Relaxed structures: R-3m Bi3Se4(0001) on P63/mmc Nd(0001)

3 cells of Bi3Se4(0001) on 4 of Nd(0001), with [1-100] along [11-20]; the film is strained by −1.5% and −1.5% in the plane and +2.5% along its normal. The learned potential PET-MAD placed the film on the substrate, for up to three pairs of terminations. DFT then relaxed up to 6 Å on each side of the interface, with the rest of the substrate held and the rest of the film rigid, and the same atoms of each slab alone.

The interface (9 Bi, 16 Nd and 12 Se atoms), relaxed in r2SCAN+rVV10:
37
Lattice="7.3814 0 0 -3.6907 6.3925 0 0 0 35.84" pbc="T T F"
Nd 0.012 2.121 6.644
Nd 3.702 2.121 6.644
Nd -1.834 5.317 6.644
Nd 1.857 5.317 6.644
Nd -1.83 3.185 9.461
Nd 1.861 3.185 9.461
Nd -3.675 6.381 9.461
Nd 0.015 6.381 9.461
Nd -0.027 4.24 12.313
Nd 3.64 4.347 12.259
Nd 5.475 0.94 12.563
Nd 1.926 1.059 12.582
Nd 5.345 3.428 15.043
Nd 1.877 3.719 15.266
Nd 0.036 0.526 15.603
Nd 3.437 0.043 16.299
Se -0.173 3.208 17.139
Se 3.666 2.671 17.267
Se 2.118 5.788 17.508
Bi 1.325 0.1 18.892
Bi -0.241 4.431 19.65
Bi 4.19 3.736 19.84
Se 5.209 0.828 22.394
Se 1.543 2.965 22.405
Se -2.145 5.08 22.409
Bi 2.763 0.834 23.94
Bi -0.927 2.965 23.94
Bi 2.763 5.096 23.94
Se 0.299 0.833 25.614
Se 3.99 2.963 25.614
Se 0.299 5.094 25.614
Bi 5.227 0.827 27.639
Bi 1.536 2.958 27.639
Bi -2.155 5.089 27.639
Se 2.761 0.825 29.08
Se -0.929 2.956 29.08
Se 2.761 5.087 29.08

The strained slab of R-3m Bi3Se4(0001) alone (9 Bi and 12 Se atoms), relaxed in r2SCAN+rVV10:
21
Lattice="7.3814 0 0 -3.6907 6.3925 0 0 0 24" pbc="T T F"
Se 2.339 0.286 6.916
Se -1.352 2.418 6.916
Se 2.339 4.549 6.915
Bi -0.125 0.283 8.326
Bi 3.566 2.414 8.326
Bi -0.124 4.544 8.326
Se 4.798 0.286 10.341
Se 1.107 2.416 10.341
Se -2.583 4.547 10.341
Bi 2.338 0.284 11.999
Bi -1.353 2.415 11.999
Bi 2.337 4.546 11.999
Se -0.127 0.282 13.674
Se 3.564 2.413 13.674
Se -0.127 4.544 13.674
Bi 4.801 0.277 15.699
Bi 1.11 2.407 15.699
Bi -2.581 4.538 15.699
Se 2.335 0.275 17.139
Se -1.355 2.405 17.139
Se 2.335 4.536 17.139
